Relaxed crystal structures

Ca2MnRuO6 (P21/c), relaxed in r2SCAN:
{"group": "P2_1/c", "cell": {"a": 5.304, "b": 5.449, "c": 9.234, "beta": 125.05}, "sites": [["Ca", "4e", 0.2613, 0.051, 0.7495], ["Mn", "2a", 0, 0, 0], ["Ru", "2d", 0.5, 0, 0.5], ["O", "4e", 0.1623, 0.0238, 0.2471], ["O", "4e", 0.2457, 0.7077, 0.0443], ["O", "4e", 0.3383, 0.202, 0.0434]]}

Sr2FeRuO6 (C2/m), relaxed in PBE+U:
{"group": "C2/m", "cell": {"a": 9.7, "b": 5.584, "c": 5.634, "beta": 125.65}, "sites": [["Sr", "4i", 0.2498, 0, 0.7526], ["Fe", "2a", 0, 0, 0], ["Ru", "2d", 0, 0.5, 0.5], ["O", "4i", 0.2538, 0, 0.3064], ["O", "8j", 0.0276, 0.2529, 0.7728]]}

Sr2CuRuO6 (Cm), relaxed in r2SCAN:
{"group": "Cm", "cell": {"a": 9.55, "b": 5.498, "c": 5.587, "beta": 125.78}, "sites": [["Sr", "2a", 0, 0, 0], ["Sr", "2a", 0.4987, 0, 0.5021], ["Cu", "2a", 0.7463, 0, 0.2571], ["Ru", "2a", 0.2442, 0, 0.7478], ["O", "2a", 0.0039, 0, 0.4482], ["O", "2a", 0.5001, 0, 0.0572], ["O", "4b", 0.2272, 0.2473, 0.9711], ["O", "4b", 0.2867, 0.2447, 0.5409]]}

Ba2FeRuO6 (R-3m), relaxed in r2SCAN:
{"group": "R-3m", "cell": {"a": 5.736, "c": 28.109}, "sites": [["Ba", "6c", 0, 0, 0.1288], ["Ba", "6c", 0, 0, 0.2874], ["Fe", "3a", 0, 0, 0], ["Fe", "3b", 0, 0, 0.5], ["Ru", "6c", 0, 0, 0.4107], ["O", "18h", 0.8342, 0.1658, 0.3741], ["O", "18h", 0.1504, 0.8496, 0.4578]]}

Ba2MnRuO6 (R-3m), relaxed in r2SCAN:
{"group": "R-3m", "cell": {"a": 5.772, "c": 28.427}, "sites": [["Ba", "6c", 0, 0, 0.1284], ["Ba", "6c", 0, 0, 0.2864], ["Mn", "3a", 0, 0, 0], ["Mn", "3b", 0, 0, 0.5], ["Ru", "6c", 0, 0, 0.4096], ["O", "18h", 0.8358, 0.1642, 0.3758], ["O", "18h", 0.1493, 0.8507, 0.4584]]}

Ba2CoRuO6 (C2/m), relaxed in r2SCAN+U:
{"group": "C2/m", "cell": {"a": 9.806, "b": 5.789, "c": 10.046, "beta": 110.59}, "sites": [["Ba", "4i", 0.1263, 0, 0.3892], ["Ba", "4i", 0.2914, 0, 0.8605], ["Co", "2a", 0, 0, 0], ["Co", "2d", 0, 0.5, 0.5], ["Ru", "4i", 0.4042, 0, 0.2301], ["O", "4i", 0.1945, 0, 0.1227], ["O", "4i", 0.3967, 0, 0.6304], ["O", "8j", 0.0533, 0.2588, 0.8799], ["O", "8j", 0.1218, 0.2772, 0.6293]]}

Ba2CoRuO6 (R3m), relaxed in r2SCAN:
{"group": "R3m", "cell": {"a": 5.724, "c": 28.393}, "sites": [["Ba", "3a", 0, 0, 0.128], ["Ba", "3a", 0, 0, 0.8809], ["Ba", "3a", 0, 0, 0.2931], ["Ba", "3a", 0, 0, 0.7124], ["Co", "3a", 0, 0, -0.0045], ["Ru", "3a", 0, 0, 0.4146], ["Ru", "3a", 0, 0, 0.5084], ["Co", "3a", 0, 0, 0.5959], ["O", "9b", 0.8357, 0.1643, 0.3814], ["O", "9b", 0.1626, 0.8374, 0.6328], ["O", "9b", 0.1533, 0.8467, 0.464], ["O", "9b", 0.8495, 0.1505, 0.552]]}
